Relaxed crystal structures

Ni2Rh (Immm), relaxed in r2SCAN:
{"group": "Immm", "cell": {"a": 2.59, "b": 3.582, "c": 7.646}, "sites": [["Ni", "4i", 0, 0, 0.3317], ["Rh", "2a", 0, 0, 0]]}
